Relaxed crystal structures

ZrNb2Te6 (C2/m), relaxed in r2SCAN+rVV10:
{"group": "C2/m", "cell": {"a": 14.951, "b": 3.74, "c": 9.531, "beta": 108.59}, "sites": [["Zr", "2a", 0, 0, 0], ["Nb", "4i", 0.3535, 0, 0.6986], ["Te", "4i", 0.0115, 0, 0.3122], ["Te", "4i", 0.2984, 0, 0.3764], ["Te", "4i", 0.3492, 0, 0.9813]]}

Ni2CrTe3 (P21/m), relaxed in r2SCAN+rVV10:
{"group": "P2_1/m", "cell": {"a": 7.341, "b": 3.743, "c": 10.023, "beta": 106.15}, "sites": [["Ni", "2e", 0.0428, 0.25, 0.428], ["Ni", "2e", 0.5877, 0.25, 0.0855], ["Cr", "2e", 0.2122, 0.25, 0.7038], ["Te", "2e", 0.5801, 0.25, 0.8311], ["Te", "2e", 0.7256, 0.25, 0.493], ["Te", "2e", 0.945, 0.25, 0.1704]]}

FeTaTe3 (P21/m), relaxed in r2SCAN+rVV10:
{"group": "P2_1/m", "cell": {"a": 7.625, "b": 3.692, "c": 10.415, "beta": 114.09}, "sites": [["Fe", "2e", 0.0342, 0.25, 0.402], ["Ta", "2e", 0.9607, 0.25, 0.8008], ["Te", "2e", 0.2285, 0.25, 0.6783], ["Te", "2e", 0.3239, 0.25, 0.3387], ["Te", "2e", 0.7865, 0.25, 0.0005]]}

Mn2RhTe6 (P-31m), relaxed in r2SCAN+rVV10:
{"group": "P-31m", "cell": {"a": 6.844, "c": 5.699}, "sites": [["Mn", "2c", "1/3", "2/3", 0], ["Rh", "1a", 0, 0, 0], ["Te", "6k", 0.3286, 0, 0.2497]]}

YMnB (P4/nmm), relaxed in r2SCAN+rVV10:
{"group": "P4/nmm", "origin": 2, "cell": {"a": 3.537, "c": 7.945}, "sites": [["Y", "2c", 0.25, 0.25, 0.3067], ["Mn", "2a", 0.75, 0.25, 0], ["B", "2c", 0.25, 0.25, 0.8546]]}

RhTe2 (P-3m1), relaxed in r2SCAN+rVV10:
{"group": "P-3m1", "cell": {"a": 3.922, "c": 5.405}, "sites": [["Rh", "1a", 0, 0, 0], ["Te", "2d", "1/3", "2/3", 0.254]]}

Mn2RhTe6 (C2/m), relaxed in r2SCAN+rVV10:
{"group": "C2/m", "cell": {"a": 13.342, "b": 3.928, "c": 8.917, "beta": 99.57}, "sites": [["Rh", "2a", 0, 0, 0], ["Mn", "4i", 0.3309, 0, 0.6646], ["Te", "4i", 0.0282, 0, 0.301], ["Te", "4i", 0.3098, 0, 0.356], ["Te", "4i", 0.3639, 0, 0.9728]]}

Ni2CrTe3 (P63/mmc), relaxed in r2SCAN+rVV10:
{"group": "P6_3/mmc", "cell": {"a": 3.994, "c": 17.168}, "sites": [["Cr", "2a", 0, 0, 0], ["Ni", "4e", 0, 0, 0.1712], ["Te", "4f", "1/3", "2/3", 0.0911], ["Te", "2d", "1/3", "2/3", 0.75]]}
